Relaxed structures from a DFT study of these cases:
- tricarbonyl(cycloheptatriene)molybdenum adsorbed on a full inhibitor layer of butylphosphonic acid (bound by BuPO3H2 → PC4H10O3* + ½ H2; 5.6 per nm²) on bare TiN(100)
- the reaction Mo(cht)(CO)3 → Mo(cht)(CO)2* + CO* (Mo(cht)(CO)3 = tricarbonyl(cycloheptatriene)molybdenum) at a full inhibitor layer of butylphosphonic acid (bound by BuPO3H2 → PC4H10O3* + ½ H2; 5.6 per nm²) on bare TiN(100)
- the reaction [C4H10O3P]* + Mo(cht)(CO)3 → [C4H10O3P]Mo(cht)(CO)2* + CO (Mo(cht)(CO)3 = tricarbonyl(cycloheptatriene)molybdenum) at a full inhibitor layer of butylphosphonic acid (bound by BuPO3H2 → PC4H10O3* + ½ H2; 5.6 per nm²) on bare TiN(100)
- the reaction Mo(cht)(CO)3 → C10H7MoO3* + H* (by C-H scission, on the surface's metal atoms; Mo(cht)(CO)3 = tricarbonyl(cycloheptatriene)molybdenum) at a full inhibitor layer of butylphosphonic acid (bound by BuPO3H2 → PC4H10O3* + ½ H2; 5.6 per nm²) on bare TiN(100)
- tricarbonyl(cycloheptatriene)molybdenum adsorbed on a full inhibitor layer of butylphosphonic acid (bound by BuPO3H2 → PC4H10O3* + ½ H2; 5.6 per nm²), less one molecule per cell, on bare TiN(100)
- the reaction [C4H10O3P]* + Mo(cht)(CO)3 → [C4H10O3P]Mo(cht)(CO)2* + CO (Mo(cht)(CO)3 = tricarbonyl(cycloheptatriene)molybdenum) at a full inhibitor layer of butylphosphonic acid (bound by BuPO3H2 → PC4H10O3* + ½ H2; 5.6 per nm²), less one molecule per cell, on bare TiN(100)
- the reaction Mo(cht)(CO)3 → C10H7MoO3* + H* (by C-H scission, on the surface's metal atoms; Mo(cht)(CO)3 = tricarbonyl(cycloheptatriene)molybdenum) at a full inhibitor layer of butylphosphonic acid (bound by BuPO3H2 → PC4H10O3* + ½ H2; 5.6 per nm²), less one molecule per cell, on bare TiN(100)
- the reaction Mo(cht)(CO)3 → Mo(cht)(CO)2* + CO* (Mo(cht)(CO)3 = tricarbonyl(cycloheptatriene)molybdenum) at a full inhibitor layer of butylphosphonic acid (bound by BuPO3H2 → PC4H10O3* + ½ H2; 5.6 per nm²), less one molecule per cell, on bare TiN(100)

They can include metastable forms and reference structures, such as a clean host or a free molecule. Learned potentials proposed many of the starting structures, and made any amorphous part.

A slab (C46H98MoN80O30P9Ti80), relaxed in r2SCAN+rVV10 with the first 80 atoms held:
344
Lattice="13.3585 0 0 0 13.3585 0 0 0 32.5" pbc="T T F"
N 0 0 6
N 6.679 0 6
Ti 4.676 0.668 6
Ti 11.355 0.668 6
N 2.672 1.336 6
N 9.351 1.336 6
Ti 0.668 2.004 6
Ti 7.347 2.004 6
N 5.343 2.672 6
N 12.023 2.672 6
Ti 3.34 3.34 6
Ti 10.019 3.34 6
N 1.336 4.008 6
N 8.015 4.008 6
Ti 6.011 4.676 6
Ti 12.691 4.676 6
N 4.008 5.343 6
N 10.687 5.343 6
Ti 2.004 6.011 6
Ti 8.683 6.011 6
N 0 6.679 6
N 6.679 6.679 6
Ti 4.676 7.347 6
Ti 11.355 7.347 6
N 2.672 8.015 6
N 9.351 8.015 6
Ti 0.668 8.683 6
Ti 7.347 8.683 6
N 5.343 9.351 6
N 12.023 9.351 6
Ti 3.34 10.019 6
Ti 10.019 10.019 6
N 1.336 10.687 6
N 8.015 10.687 6
Ti 6.011 11.355 6
Ti 12.691 11.355 6
N 4.008 12.023 6
N 10.687 12.023 6
Ti 2.004 12.691 6
Ti 8.683 12.691 6
Ti 0 0 8.112
Ti 6.679 0 8.112
N 4.676 0.668 8.112
N 11.355 0.668 8.112
Ti 2.672 1.336 8.112
Ti 9.351 1.336 8.112
N 0.668 2.004 8.112
N 7.347 2.004 8.112
Ti 5.343 2.672 8.112
Ti 12.023 2.672 8.112
N 3.34 3.34 8.112
N 10.019 3.34 8.112
Ti 1.336 4.008 8.112
Ti 8.015 4.008 8.112
N 6.011 4.676 8.112
N 12.691 4.676 8.112
Ti 4.008 5.343 8.112
Ti 10.687 5.343 8.112
N 2.004 6.011 8.112
N 8.683 6.011 8.112
Ti 0 6.679 8.112
Ti 6.679 6.679 8.112
N 4.676 7.347 8.112
N 11.355 7.347 8.112
Ti 2.672 8.015 8.112
Ti 9.351 8.015 8.112
N 0.668 8.683 8.112
N 7.347 8.683 8.112
Ti 5.343 9.351 8.112
Ti 12.023 9.351 8.112
N 3.34 10.019 8.112
N 10.019 10.019 8.112
Ti 1.336 10.687 8.112
Ti 8.015 10.687 8.112
N 6.011 11.355 8.112
N 12.691 11.355 8.112
Ti 4.008 12.023 8.112
Ti 10.687 12.023 8.112
N 2.004 12.691 8.112
N 8.683 12.691 8.112
Ti 4.676 0.674 10.235
Ti 11.354 0.661 10.225
Ti 0.666 2.008 10.232
Ti 7.352 2.005 10.225
Ti 3.337 3.335 10.226
Ti 10.019 3.34 10.223
N 8.013 4.004 10.249
Ti 5.999 4.658 10.222
Ti 12.685 4.672 10.225
N 4.001 5.343 10.249
N 10.689 5.344 10.247
Ti 1.994 6.015 10.237
Ti 8.694 5.985 10.211
N 6.679 6.68 10.232
Ti 11.376 7.346 10.221
Ti 4.656 7.35 10.217
N 9.351 8.015 10.233
Ti 0.679 8.683 10.227
Ti 7.334 8.712 10.216
Ti 3.349 10.023 10.239
Ti 10.027 10.038 10.214
Ti 6.014 11.352 10.224
Ti 12.694 11.359 10.229
Ti 2.007 12.688 10.227
Ti 8.678 12.686 10.23
N 0.003 0.002 10.259
N 6.679 0.001 10.259
N 2.67 1.335 10.26
N 9.352 1.333 10.26
N 5.343 2.668 10.257
N 12.021 2.669 10.26
N 1.334 4.01 10.258
N 0.002 6.679 10.26
N 2.671 8.018 10.262
N 5.341 9.351 10.254
N 12.028 9.353 10.251
N 1.34 10.687 10.26
N 8.018 10.69 10.261
N 4.012 12.025 10.264
N 10.688 12.027 10.257
Ti 6.682 6.679 12.21
Ti 9.345 8.012 12.209
N 11.359 0.649 12.287
N 4.67 0.688 12.312
N 0.656 2.022 12.308
N 7.353 1.992 12.291
N 3.342 3.329 12.295
N 10.007 3.354 12.294
N 6.002 4.7 12.304
N 12.689 4.661 12.288
Ti 3.996 5.342 12.339
Ti 10.667 5.346 12.349
N 1.994 6.03 12.325
N 8.674 6.027 12.329
N 4.69 7.326 12.287
N 11.332 7.368 12.299
N 0.676 8.667 12.291
N 7.36 8.667 12.339
Ti 12.028 9.359 12.345
N 3.345 10.033 12.326
N 10.027 9.992 12.28
N 6.024 11.334 12.286
N 12.687 11.37 12.305
N 2.014 12.675 12.291
N 8.677 12.704 12.303
Ti 6.69 0.001 12.38
Ti 13.357 0 12.365
Ti 2.678 1.342 12.384
Ti 9.345 1.341 12.37
Ti 5.35 2.682 12.363
Ti 12.022 2.671 12.386
Ti 1.326 4.016 12.359
Ti 8.021 4.022 12.369
Ti 13.352 6.684 12.387
Ti 2.685 8.019 12.371
Ti 5.367 9.341 12.381
Ti 1.349 10.686 12.381
Ti 8.011 10.667 12.406
Ti 4.011 12.024 12.372
Ti 10.688 12.019 12.386
O 7.873 3.941 14.348
O 2.477 1.225 14.363
O 9.534 1.416 14.444
O 11.824 2.532 14.36
O 3.804 5.213 14.407
O 10.801 5.402 14.402
O 13.073 6.595 14.369
O 5.266 9.17 14.375
O 12.239 9.465 14.429
O 1.176 10.559 14.366
O 8.226 10.72 14.403
O 10.51 11.869 14.355
O 6.521 13.245 14.355
O 0.193 0.092 14.453
O 5.568 2.828 14.454
O 1.493 4.134 14.454
O 2.949 8.101 14.48
O 4.227 12.136 14.46
H 5.146 5.162 15.147
H 11.524 8.366 15.15
P 1.295 0.83 15.232
P 10.64 2.14 15.232
P 6.648 3.649 15.191
P 11.826 6.249 15.168
P 4.068 8.832 15.247
P 13.349 10.171 15.231
P 9.311 11.44 15.198
P 5.335 12.878 15.233
H 8.879 0.171 15.31
H 4.964 1.633 15.29
H 0.83 2.917 15.305
H 10.148 4.219 15.305
P 2.568 4.871 15.253
H 2.271 6.992 15.292
H 3.64 10.936 15.297
H 12.917 12.257 15.321
O 6.01 5.013 15.648
O 11.102 7.568 15.618
O 4.786 0.839 15.88
O 0.725 2.129 15.908
O 10.088 3.435 15.92
O 2.03 6.198 15.875
O 3.502 10.139 15.897
O 12.787 11.462 15.919
O 8.762 12.736 15.903
H 0.639 8.142 16.235
H 10.083 9.446 16.152
H 11.284 0.135 16.302
H 4.841 6.872 16.331
H 6.037 10.908 16.319
H 1.983 12.203 16.306
H 7.438 1.799 16.357
H 3.214 2.892 16.375
H 12.518 4.371 16.383
C 11.154 1.165 16.643
C 0.508 9.159 16.613
C 9.819 10.419 16.566
C 1.836 13.232 16.645
C 7.172 2.812 16.68
C 3.071 3.929 16.69
C 12.318 5.41 16.668
C 4.655 7.895 16.659
C 5.864 11.933 16.656
H 2.825 0.276 16.877
H 12.144 1.551 16.896
H 13.282 5.85 16.939
H 5.645 8.321 16.866
H 1.504 9.536 16.865
H 6.845 12.35 16.892
H 8.108 3.296 16.967
H 4.057 4.321 16.956
H 10.737 10.867 16.954
H 7.886 9.774 17.286
H 9.236 0.887 17.616
H 5.245 2.366 17.571
H 10.35 5.146 17.551
H 11.99 8.756 17.618
H 1.149 3.664 17.658
H 2.803 7.53 17.712
C 8.798 10.231 17.685
H 3.987 11.565 17.676
H 13.305 12.912 17.66
C 11.349 5.474 17.847
C 10.241 1.226 17.869
C 6.213 2.772 17.866
C 2.15 4.019 17.908
C 3.805 7.908 17.928
C 12.973 9.171 17.855
C 4.968 11.988 17.894
C 0.948 13.278 17.89
H 8.511 11.205 18.095
H 0.841 0.957 18.226
H 10.151 2.263 18.207
H 6.049 3.789 18.234
H 2.052 5.066 18.215
H 11.252 6.511 18.184
H 12.809 10.204 18.181
H 4.809 13.034 18.179
H 3.688 8.938 18.283
H 9.678 8.397 18.366
H 6.994 0.907 18.587
H 12.04 3.593 18.615
H 4.605 6.041 18.629
H 0.445 7.353 18.65
H 1.704 11.415 18.643
H 10.923 12.697 18.637
H 2.872 2.167 18.72
H 5.816 10.207 18.745
C 9.368 9.357 18.796
C 10.786 0.365 19.003
C 6.785 1.908 18.984
C 11.849 4.605 18.996
C 4.44 7.053 19.02
C 0.24 8.374 18.996
C 1.54 12.435 19.013
C 2.7 3.195 19.066
C 5.59 11.232 19.062
H 1.217 8.807 19.242
H 10.281 9.827 19.18
H 11.784 0.723 19.279
H 7.753 2.318 19.297
H 3.684 3.587 19.347
H 12.818 4.986 19.339
H 5.435 7.444 19.256
H 6.556 11.686 19.31
H 2.531 12.823 19.27
H 7.498 8.599 19.592
O 7.479 5.503 19.663
H 9.92 4.107 19.849
H 4.901 1.346 19.899
C 8.396 9.116 19.939
H 0.804 2.764 20.027
H 11.756 7.872 20.034
H 13.045 11.962 20.038
H 8.898 13.309 19.991
H 2.605 6.581 20.079
H 3.751 10.711 20.087
C 9.887 0.352 20.231
C 5.854 1.799 20.181
C 10.874 4.542 20.161
C 12.726 8.329 20.242
C 1.783 3.18 20.28
C 3.599 6.986 20.288
C 4.707 11.196 20.301
C 0.667 12.391 20.259
H 8.079 10.055 20.4
H 9.746 1.365 20.621
H 5.636 2.792 20.582
H 10.666 5.54 20.551
H 12.536 9.335 20.626
H 0.505 0.036 20.662
H 1.621 4.191 20.663
H 3.47 7.979 20.727
H 8.848 8.5 20.718
H 4.489 12.206 20.659
C 7.5 5.557 20.817
H 6.288 1.189 20.978
H 11.271 3.938 20.982
H 4.073 6.352 21.042
H 13.198 7.753 21.041
H 1.127 11.786 21.044
H 10.311 13.099 21.03
H 2.203 2.578 21.089
H 5.187 10.644 21.111
H 7.75 2.795 22.058
O 6.03 8.409 22.25
C 6.581 7.417 22.471
H 5.517 3.304 22.656
C 9.251 6.677 22.697
O 10.277 7.205 22.718
Mo 7.525 5.719 22.785
C 7.633 3.376 22.968
H 9.724 3.502 23.154
C 6.286 3.764 23.265
C 8.784 3.78 23.616
C 5.848 4.769 24.143
H 4.787 4.988 24.118
C 8.825 4.284 25.038
C 6.646 5.63 24.964
C 8.009 5.546 25.177
H 9.858 4.508 25.3
H 6.132 6.506 25.345
H 8.478 3.512 25.738
H 8.468 6.379 25.696

A slab (C46H98MoN80O30P9Ti80), relaxed in r2SCAN+rVV10 with the first 80 atoms held:
344
Lattice="13.3585 0 0 0 13.3585 0 0 0 32.5" pbc="T T F"
N 0 0 6
N 6.679 0 6
Ti 4.676 0.668 6
Ti 11.355 0.668 6
N 2.672 1.336 6
N 9.351 1.336 6
Ti 0.668 2.004 6
Ti 7.347 2.004 6
N 5.343 2.672 6
N 12.023 2.672 6
Ti 3.34 3.34 6
Ti 10.019 3.34 6
N 1.336 4.008 6
N 8.015 4.008 6
Ti 6.011 4.676 6
Ti 12.691 4.676 6
N 4.008 5.343 6
N 10.687 5.343 6
Ti 2.004 6.011 6
Ti 8.683 6.011 6
N 0 6.679 6
N 6.679 6.679 6
Ti 4.676 7.347 6
Ti 11.355 7.347 6
N 2.672 8.015 6
N 9.351 8.015 6
Ti 0.668 8.683 6
Ti 7.347 8.683 6
N 5.343 9.351 6
N 12.023 9.351 6
Ti 3.34 10.019 6
Ti 10.019 10.019 6
N 1.336 10.687 6
N 8.015 10.687 6
Ti 6.011 11.355 6
Ti 12.691 11.355 6
N 4.008 12.023 6
N 10.687 12.023 6
Ti 2.004 12.691 6
Ti 8.683 12.691 6
Ti 0 0 8.112
Ti 6.679 0 8.112
N 4.676 0.668 8.112
N 11.355 0.668 8.112
Ti 2.672 1.336 8.112
Ti 9.351 1.336 8.112
N 0.668 2.004 8.112
N 7.347 2.004 8.112
Ti 5.343 2.672 8.112
Ti 12.023 2.672 8.112
N 3.34 3.34 8.112
N 10.019 3.34 8.112
Ti 1.336 4.008 8.112
Ti 8.015 4.008 8.112
N 6.011 4.676 8.112
N 12.691 4.676 8.112
Ti 4.008 5.343 8.112
Ti 10.687 5.343 8.112
N 2.004 6.011 8.112
N 8.683 6.011 8.112
Ti 0 6.679 8.112
Ti 6.679 6.679 8.112
N 4.676 7.347 8.112
N 11.355 7.347 8.112
Ti 2.672 8.015 8.112
Ti 9.351 8.015 8.112
N 0.668 8.683 8.112
N 7.347 8.683 8.112
Ti 5.343 9.351 8.112
Ti 12.023 9.351 8.112
N 3.34 10.019 8.112
N 10.019 10.019 8.112
Ti 1.336 10.687 8.112
Ti 8.015 10.687 8.112
N 6.011 11.355 8.112
N 12.691 11.355 8.112
Ti 4.008 12.023 8.112
Ti 10.687 12.023 8.112
N 2.004 12.691 8.112
N 8.683 12.691 8.112
Ti 4.675 0.674 10.236
Ti 11.354 0.661 10.226
Ti 0.666 2.007 10.232
Ti 7.352 2.005 10.225
Ti 3.337 3.335 10.226
Ti 10.019 3.339 10.223
N 8.013 4.004 10.248
Ti 6 4.658 10.222
Ti 12.685 4.672 10.225
N 4.001 5.343 10.249
N 10.69 5.344 10.246
Ti 1.995 6.016 10.237
Ti 8.694 5.985 10.21
N 6.679 6.68 10.232
Ti 11.377 7.346 10.221
Ti 4.656 7.351 10.216
N 9.352 8.015 10.233
Ti 0.679 8.683 10.227
Ti 7.335 8.712 10.215
Ti 3.348 10.024 10.239
Ti 10.027 10.038 10.214
Ti 6.014 11.353 10.224
Ti 12.694 11.359 10.23
Ti 2.007 12.688 10.228
Ti 8.678 12.686 10.23
N 0.003 0.002 10.26
N 6.679 0.001 10.259
N 2.67 1.335 10.26
N 9.351 1.333 10.26
N 5.343 2.668 10.257
N 12.021 2.669 10.259
N 1.334 4.01 10.259
N 0.003 6.679 10.26
N 2.671 8.018 10.262
N 5.341 9.352 10.253
N 12.028 9.353 10.251
N 1.34 10.687 10.261
N 8.018 10.69 10.26
N 4.012 12.026 10.264
N 10.688 12.027 10.258
Ti 6.682 6.679 12.209
Ti 9.345 8.012 12.208
N 11.359 0.649 12.287
N 4.669 0.688 12.313
N 0.655 2.022 12.308
N 7.353 1.992 12.291
N 3.342 3.329 12.296
N 10.007 3.353 12.294
N 6.003 4.701 12.303
N 12.689 4.661 12.288
Ti 3.997 5.343 12.338
Ti 10.668 5.347 12.349
N 1.995 6.031 12.325
N 8.674 6.027 12.329
N 4.691 7.327 12.287
N 11.333 7.367 12.3
N 0.677 8.667 12.292
N 7.361 8.667 12.338
Ti 12.028 9.357 12.345
N 3.344 10.034 12.327
N 10.028 9.992 12.279
N 6.024 11.335 12.286
N 12.686 11.37 12.305
N 2.013 12.675 12.292
N 8.677 12.703 12.305
Ti 6.689 0 12.382
Ti 13.355 0 12.367
Ti 2.677 1.342 12.386
Ti 9.344 1.34 12.371
Ti 5.351 2.683 12.363
Ti 12.022 2.671 12.387
Ti 1.326 4.016 12.359
Ti 8.021 4.023 12.369
Ti 13.353 6.684 12.388
Ti 2.686 8.02 12.372
Ti 5.369 9.343 12.378
Ti 1.347 10.686 12.384
Ti 8.013 10.668 12.405
Ti 4.01 12.024 12.373
Ti 10.688 12.018 12.389
O 7.875 3.943 14.347
O 2.471 1.221 14.362
O 9.531 1.413 14.442
O 11.821 2.53 14.359
O 3.809 5.215 14.405
O 10.802 5.402 14.401
O 13.075 6.59 14.369
O 5.269 9.184 14.37
O 12.236 9.454 14.426
O 1.164 10.566 14.371
O 8.24 10.712 14.397
O 10.517 11.869 14.363
O 6.518 13.244 14.358
O 0.184 0.09 14.453
O 5.572 2.833 14.455
O 1.497 4.138 14.456
O 2.955 8.104 14.482
O 4.223 12.138 14.463
H 5.15 5.167 15.142
P 1.287 0.827 15.23
P 10.635 2.14 15.23
P 6.651 3.654 15.191
P 11.833 6.236 15.173
H 11.526 8.345 15.153
P 4.075 8.839 15.244
P 13.338 10.166 15.233
P 9.319 11.433 15.201
P 5.328 12.886 15.235
H 8.865 0.159 15.312
H 4.965 1.643 15.283
H 0.835 2.918 15.303
H 10.143 4.22 15.297
P 2.576 4.87 15.254
H 2.283 6.992 15.3
H 3.641 10.94 15.302
H 12.879 12.241 15.336
O 6.014 5.021 15.644
O 11.118 7.553 15.641
O 4.778 0.85 15.873
O 0.723 2.13 15.906
O 10.082 3.436 15.912
O 2.044 6.198 15.883
O 3.506 10.141 15.901
O 12.76 11.446 15.93
O 8.757 12.725 15.905
H 0.633 8.134 16.223
H 10.38 9.586 16.194
H 11.278 0.14 16.315
H 12.54 4.344 16.347
H 4.872 6.881 16.311
H 6.037 10.926 16.342
H 1.968 12.199 16.307
H 7.457 1.814 16.364
H 3.224 2.886 16.363
C 11.151 1.174 16.645
C 4.685 7.902 16.644
C 0.508 9.15 16.607
C 9.782 10.405 16.585
C 1.823 13.229 16.644
C 7.179 2.825 16.684
C 3.086 3.922 16.683
C 12.342 5.376 16.654
H 7.99 9.236 16.657
C 5.856 11.954 16.668
H 5.674 8.334 16.839
H 1.509 9.523 16.845
H 2.813 0.271 16.879
H 12.143 1.56 16.89
H 4.075 4.311 16.943
H 13.31 5.814 16.913
H 6.835 12.383 16.896
H 8.108 3.321 16.971
H 10.435 11.009 17.221
C 8.584 9.84 17.35
H 9.251 0.866 17.64
H 5.26 2.353 17.58
H 10.399 5.082 17.587
H 1.174 3.65 17.667
H 2.852 7.529 17.73
H 12.01 8.741 17.653
H 7.944 10.657 17.689
H 3.991 11.569 17.698
H 13.287 12.919 17.653
C 10.245 1.249 17.876
C 6.222 2.776 17.87
C 2.176 4.007 17.91
C 11.404 5.412 17.86
C 3.857 7.908 17.926
C 12.998 9.155 17.867
C 4.961 12.021 17.905
C 0.93 13.28 17.886
H 0.827 0.96 18.22
H 10.121 2.294 18.176
H 6.041 3.793 18.233
H 2.079 5.053 18.221
H 11.31 6.441 18.221
H 12.843 10.186 18.204
H 4.776 13.072 18.156
H 9.683 8.221 18.257
H 3.746 8.936 18.289
H 7.044 0.932 18.597
H 12.134 3.52 18.561
H 4.645 6.031 18.613
H 0.51 7.335 18.608
C 8.981 9.005 18.565
H 1.682 11.417 18.642
H 2.905 2.154 18.713
H 11.01 12.78 18.703
H 8.09 8.486 18.933
H 5.82 10.285 18.859
C 10.825 0.45 19.036
C 6.811 1.928 18.992
C 11.951 4.522 18.971
C 4.52 7.051 18.999
C 0.298 8.346 18.98
C 1.516 12.438 19.012
C 2.739 3.182 19.061
C 5.587 11.326 19.111
H 5.532 7.425 19.186
H 1.274 8.788 19.215
H 11.806 0.861 19.302
H 7.769 2.361 19.303
H 3.727 3.572 19.328
H 12.931 4.903 19.282
O 7.815 5.526 19.29
H 6.549 11.8 19.347
H 2.506 12.826 19.27
H 10.497 10.335 19.394
C 9.568 9.842 19.694
H 4.944 1.315 19.907
H 10.065 3.996 19.898
H 11.837 7.811 20.032
H 8.861 10.617 20.003
H 13.019 11.965 20.036
H 8.952 13.35 20.027
H 0.859 2.748 20.052
H 2.722 6.632 20.142
H 3.746 10.83 20.144
C 5.885 1.794 20.189
C 11.031 4.424 20.177
C 12.809 8.262 20.239
C 9.924 0.431 20.263
C 1.84 3.169 20.288
C 3.733 7.019 20.301
C 4.682 11.362 20.336
C 0.642 12.395 20.256
C 7.768 5.751 20.422
H 9.75 1.444 20.636
H 5.635 2.778 20.594
H 10.842 5.41 20.604
H 9.795 9.232 20.57
H 4.424 12.391 20.602
H 0.479 0.04 20.657
H 1.679 4.181 20.67
H 3.643 8.021 20.729
H 12.622 9.254 20.658
H 6.335 1.197 20.986
H 11.467 3.797 20.96
H 4.228 6.385 21.041
H 13.293 7.66 21.012
H 1.102 11.791 21.042
H 2.275 2.571 21.093
H 10.367 13.204 21.072
H 5.162 10.899 21.196
O 6.65 8.947 21.287
C 7.012 7.934 21.714
H 7.528 3.186 22.002
H 5.342 4.058 22.272
Mo 7.649 6.19 22.347
C 9.483 6.924 22.375
O 10.554 7.338 22.495
C 7.407 3.893 22.816
C 6.106 4.488 22.908
H 9.466 3.771 23.224
H 4.72 5.997 23.433
C 8.536 4.227 23.54
C 5.732 5.649 23.606
C 6.559 6.502 24.403
H 6.139 7.479 24.619
C 7.871 6.274 24.776
C 8.51 4.91 24.885
H 9.534 5.034 25.234
H 8.391 7.103 25.242
H 7.99 4.292 25.629
